Relaxed crystal structures

AgAlSnSe4 (I-4), relaxed in r2SCAN+rVV10:
{"group": "I-4", "cell": {"a": 5.849, "c": 10.859}, "sites": [["Ag", "2a", 0, 0, 0], ["Sn", "2c", 0, 0.5, 0.25], ["Al", "2b", 0, 0, 0.5], ["Se", "8g", 0.2484, 0.2159, 0.3686]]}
